Relaxed structures from a DFT study of the reaction O-H* + O-MoO2Cl* → (O)2MoO2* + HCl (later ligand exchange; following O-H* + MoO2Cl2 → O-MoO2Cl* + HCl; the grafted Mo is bonded to two O and one OH of the surface) on hydroxylated monoclinic HfO2(001), with 7.6 bridging OH per nm²

They can include metastable forms and reference structures, such as a clean host or a free molecule. Learned potentials proposed many of the starting structures, and made any amorphous part.

A slab (H14Hf32MoO74), relaxed in r2SCAN+rVV10 with the first 36 atoms held:
121
Lattice="10.179 0 0 0 10.3684 0 0 0 27.5" pbc="T T F"
H 3.292 1.962 6
H 8.381 1.962 6.001
H 3.289 7.146 6
H 8.379 7.145 6
O 3.831 1.323 6.473
O 8.92 1.324 6.473
O 3.829 6.508 6.472
O 8.919 6.507 6.472
H 0.565 0.193 6.641
H 5.654 0.192 6.641
H 0.564 5.377 6.64
H 5.653 5.374 6.643
O 4.339 3.886 6.775
O 9.429 3.885 6.775
O 4.34 9.07 6.774
O 9.429 9.07 6.774
O 1.188 0.791 7.1
O 6.277 0.791 7.099
O 1.187 5.975 7.099
O 6.276 5.973 7.1
Hf 2.993 4.966 7.691
Hf 8.083 4.966 7.691
Hf 2.994 10.15 7.691
Hf 8.083 10.15 7.691
Hf 5.069 2.406 7.925
Hf 10.158 2.406 7.924
Hf 5.069 7.59 7.924
Hf 10.158 7.59 7.924
O 1.733 3.438 8.218
O 6.823 3.437 8.218
O 1.733 8.621 8.218
O 6.823 8.621 8.218
O 3.591 1.225 9.029
O 8.681 1.225 9.029
O 3.592 6.409 9.028
O 8.681 6.409 9.028
O 4.036 3.889 9.312
O 9.122 3.885 9.318
O 4.032 9.068 9.307
O 9.125 9.069 9.307
O 0.824 1.631 9.815
O 5.902 1.651 9.836
O 0.823 6.811 9.822
O 5.902 6.832 9.845
Hf 2.462 2.77 10.195
Hf 7.548 2.778 10.212
Hf 2.461 7.951 10.199
Hf 7.556 7.957 10.202
Hf 4.703 0.211 10.645
Hf 9.783 0.225 10.649
Hf 4.711 5.397 10.666
Hf 9.786 5.403 10.656
O 6.394 9.447 10.931
O 1.281 4.238 10.964
O 6.4 4.272 10.955
O 1.281 9.427 10.95
O 3.134 1.323 11.582
O 8.216 1.33 11.599
O 3.128 6.511 11.617
O 8.217 6.51 11.611
O 3.616 3.837 11.864
O 8.719 3.851 11.903
O 3.612 9.023 11.863
O 8.713 9.021 11.87
O 5.45 0.885 12.521
O 0.382 0.95 12.491
O 0.387 6.122 12.5
O 5.439 6.066 12.566
Hf 2.046 4.944 12.814
Hf 7.149 10.131 12.81
Hf 2.053 10.157 12.792
Hf 7.166 4.951 12.864
Hf 4.313 2.399 13.247
Hf 9.375 2.403 13.297
Hf 4.269 7.58 13.272
Hf 9.351 7.556 13.275
O 5.993 3.474 13.592
O 5.925 8.685 13.595
O 0.855 3.547 13.678
O 0.812 8.75 13.662
O 2.733 1.287 14.142
O 7.798 1.281 14.166
O 2.654 6.454 14.235
O 7.798 6.48 14.205
O 3.232 3.934 14.41
O 3.143 9.145 14.405
O 8.234 9.128 14.418
O 8.28 3.957 14.512
O 10.136 1.636 15.19
O 5.006 1.77 15.243
O 10.131 6.869 15.2
O 4.909 6.99 15.26
Hf 1.678 2.726 15.535
Hf 6.783 2.756 15.54
Hf 6.71 7.95 15.527
Hf 1.623 8.012 15.472
Hf 3.771 0.23 15.755
Hf 8.834 0.18 15.781
Hf 3.758 5.349 15.751
Hf 8.79 5.437 15.984
O 5.528 4.431 16.213
O 5.599 9.637 16.308
O 0.477 9.568 16.384
O 0.279 4.025 16.479
H 6.145 5.106 16.615
O 2.405 1.264 16.699
O 7.507 1.27 16.711
O 7.232 6.417 16.686
H 1.121 10.226 16.73
H 6.231 10.261 16.728
O 2.981 8.954 16.848
O 2.677 4.03 16.905
O 2.345 6.507 16.903
O 8.038 8.939 16.938
O 7.834 3.844 17.074
H 8.488 8.348 17.547
H 8.378 3.215 17.555
Mo 1.243 5.171 17.716
O 9.877 6.074 17.745
H 3.04 8.711 17.773
O 1.536 4.771 19.323

A slab (H14Hf32MoO74), relaxed in r2SCAN+rVV10 with the first 36 atoms held:
121
Lattice="10.179 0 0 0 10.3684 0 0 0 27.5" pbc="T T F"
H 3.292 1.962 6
H 8.381 1.962 6.001
H 3.289 7.146 6
H 8.379 7.145 6
O 3.831 1.323 6.473
O 8.92 1.324 6.473
O 3.829 6.508 6.472
O 8.919 6.507 6.472
H 0.565 0.193 6.641
H 5.654 0.192 6.641
H 0.564 5.377 6.64
H 5.653 5.374 6.643
O 4.339 3.886 6.775
O 9.429 3.885 6.775
O 4.34 9.07 6.774
O 9.429 9.07 6.774
O 1.188 0.791 7.1
O 6.277 0.791 7.099
O 1.187 5.975 7.099
O 6.276 5.973 7.1
Hf 2.993 4.966 7.691
Hf 8.083 4.966 7.691
Hf 2.994 10.15 7.691
Hf 8.083 10.15 7.691
Hf 5.069 2.406 7.925
Hf 10.158 2.406 7.924
Hf 5.069 7.59 7.924
Hf 10.158 7.59 7.924
O 1.733 3.438 8.218
O 6.823 3.437 8.218
O 1.733 8.621 8.218
O 6.823 8.621 8.218
O 3.591 1.225 9.029
O 8.681 1.225 9.029
O 3.592 6.409 9.028
O 8.681 6.409 9.028
O 4.036 3.89 9.312
O 9.121 3.885 9.318
O 4.032 9.068 9.307
O 9.125 9.069 9.308
O 0.823 1.632 9.816
O 5.902 1.65 9.836
O 0.822 6.812 9.821
O 5.902 6.832 9.846
Hf 2.463 2.77 10.195
Hf 7.548 2.778 10.212
Hf 2.46 7.951 10.199
Hf 7.557 7.956 10.202
Hf 4.704 0.211 10.645
Hf 9.783 0.225 10.649
Hf 4.711 5.397 10.668
Hf 9.785 5.404 10.656
O 6.393 9.443 10.933
O 1.282 4.24 10.961
O 6.399 4.271 10.957
O 1.28 9.426 10.951
O 3.134 1.322 11.582
O 8.215 1.33 11.598
O 3.129 6.512 11.615
O 8.216 6.51 11.612
O 3.616 3.835 11.862
O 8.718 3.852 11.902
O 3.612 9.023 11.865
O 8.713 9.021 11.872
O 5.452 0.884 12.519
O 0.381 0.95 12.492
O 0.389 6.124 12.497
O 5.437 6.066 12.573
Hf 2.047 4.944 12.811
Hf 7.149 10.129 12.811
Hf 2.051 10.157 12.794
Hf 7.165 4.95 12.866
Hf 4.311 2.393 13.248
Hf 9.375 2.405 13.294
Hf 4.266 7.584 13.274
Hf 9.355 7.556 13.277
O 5.992 3.471 13.593
O 5.924 8.688 13.603
O 0.853 3.55 13.672
O 0.81 8.752 13.665
O 2.731 1.286 14.142
O 7.798 1.28 14.165
O 2.659 6.452 14.23
O 7.8 6.481 14.207
O 3.231 3.927 14.405
O 3.139 9.147 14.406
O 8.235 9.128 14.421
O 8.28 3.958 14.51
O 10.129 1.649 15.191
O 5.012 1.755 15.243
O 10.14 6.866 15.198
O 4.901 7.003 15.277
Hf 1.673 2.733 15.533
Hf 6.785 2.751 15.54
Hf 6.714 7.948 15.529
Hf 1.627 8.018 15.478
Hf 3.767 5.341 15.741
Hf 3.757 0.233 15.768
Hf 8.835 0.184 15.779
Hf 8.797 5.437 15.984
O 5.538 4.432 16.208
O 5.572 9.609 16.34
O 0.479 9.569 16.372
O 0.288 4.043 16.48
H 6.154 5.108 16.609
O 2.401 1.284 16.696
O 7.508 1.267 16.71
O 7.235 6.415 16.688
H 1.108 10.184 16.806
H 6.205 10.225 16.767
O 2.682 4.041 16.901
O 2.38 6.521 16.895
O 8.035 8.943 16.938
O 2.932 9.002 16.917
O 7.841 3.841 17.071
H 3.437 8.429 17.496
H 8.382 3.216 17.56
H 8.479 8.361 17.56
Mo 1.26 5.193 17.713
O 9.892 6.089 17.741
O 1.549 4.791 19.318

A slab (H14Hf32MoO74), relaxed in r2SCAN+rVV10 with the first 36 atoms held:
121
Lattice="10.179 0 0 0 10.3684 0 0 0 27.5" pbc="T T F"
H 3.292 1.962 6
H 8.381 1.962 6.001
H 3.289 7.146 6
H 8.379 7.145 6
O 3.831 1.323 6.473
O 8.92 1.324 6.473
O 3.829 6.508 6.472
O 8.919 6.507 6.472
H 0.565 0.193 6.641
H 5.654 0.192 6.641
H 0.564 5.377 6.64
H 5.653 5.374 6.643
O 4.339 3.886 6.775
O 9.429 3.885 6.775
O 4.34 9.07 6.774
O 9.429 9.07 6.774
O 1.188 0.791 7.1
O 6.277 0.791 7.099
O 1.187 5.975 7.099
O 6.276 5.973 7.1
Hf 2.993 4.966 7.691
Hf 8.083 4.966 7.691
Hf 2.994 10.15 7.691
Hf 8.083 10.15 7.691
Hf 5.069 2.406 7.925
Hf 10.158 2.406 7.924
Hf 5.069 7.59 7.924
Hf 10.158 7.59 7.924
O 1.733 3.438 8.218
O 6.823 3.437 8.218
O 1.733 8.621 8.218
O 6.823 8.621 8.218
O 3.591 1.225 9.029
O 8.681 1.225 9.029
O 3.592 6.409 9.028
O 8.681 6.409 9.028
O 4.033 3.889 9.321
O 9.123 3.883 9.314
O 4.033 9.07 9.31
O 9.124 9.07 9.309
O 0.823 1.634 9.819
O 5.903 1.65 9.834
O 0.822 6.815 9.817
O 5.901 6.833 9.844
Hf 2.461 2.77 10.203
Hf 7.549 2.778 10.209
Hf 2.459 7.953 10.196
Hf 7.554 7.959 10.204
Hf 4.705 0.216 10.649
Hf 9.784 0.223 10.649
Hf 9.793 5.4 10.649
Hf 4.706 5.403 10.668
O 6.397 4.273 10.949
O 1.287 9.433 10.947
O 6.391 9.446 10.938
O 1.292 4.244 10.955
O 3.135 1.328 11.597
O 8.219 1.329 11.595
O 3.128 6.52 11.605
O 8.221 6.509 11.606
O 3.62 3.845 11.896
O 8.718 3.847 11.893
O 3.612 9.031 11.87
O 8.71 9.021 11.873
O 0.383 0.943 12.497
O 5.456 0.895 12.519
O 0.39 6.114 12.487
O 5.44 6.078 12.562
Hf 2.05 4.946 12.827
Hf 7.157 4.95 12.847
Hf 2.053 10.149 12.798
Hf 7.152 10.131 12.821
Hf 4.322 2.395 13.27
Hf 9.376 2.401 13.282
Hf 9.355 7.544 13.265
Hf 4.253 7.589 13.267
O 5.99 3.481 13.589
O 0.816 8.734 13.626
O 5.919 8.697 13.609
O 0.863 3.537 13.663
O 2.714 1.277 14.172
O 7.822 1.28 14.162
O 2.706 6.423 14.204
O 7.784 6.475 14.192
O 3.141 9.132 14.436
O 8.242 9.113 14.428
O 3.211 3.918 14.487
O 8.287 3.96 14.493
O 5.04 1.748 15.219
O 10.153 1.664 15.203
O 10.134 6.807 15.17
O 4.924 6.993 15.27
Hf 1.683 2.68 15.514
Hf 6.815 2.716 15.535
Hf 6.719 7.977 15.531
Hf 1.525 8.133 15.524
Hf 3.789 5.414 15.731
Hf 8.9 0.127 15.812
Hf 3.771 0.223 15.78
Hf 8.764 5.453 15.918
O 5.531 4.406 16.222
O 0.36 9.446 16.313
O 5.587 9.642 16.297
O 0.405 4.132 16.469
H 6.151 5.07 16.627
O 7.535 1.265 16.718
O 7.241 6.42 16.667
H 6.221 10.249 16.74
O 2.593 1.441 16.765
O 2.314 6.477 16.856
O 7.911 3.843 17.046
O 7.957 8.956 16.991
O 2.897 9.066 16.961
O 2.837 4.024 17.078
H 8.486 8.333 17.5
H 8.393 3.191 17.56
H 3.245 3.362 17.648
Mo 1.131 5.306 17.739
H 2.385 9.417 17.696
O 9.804 6.198 17.821
O 1.507 4.806 19.305
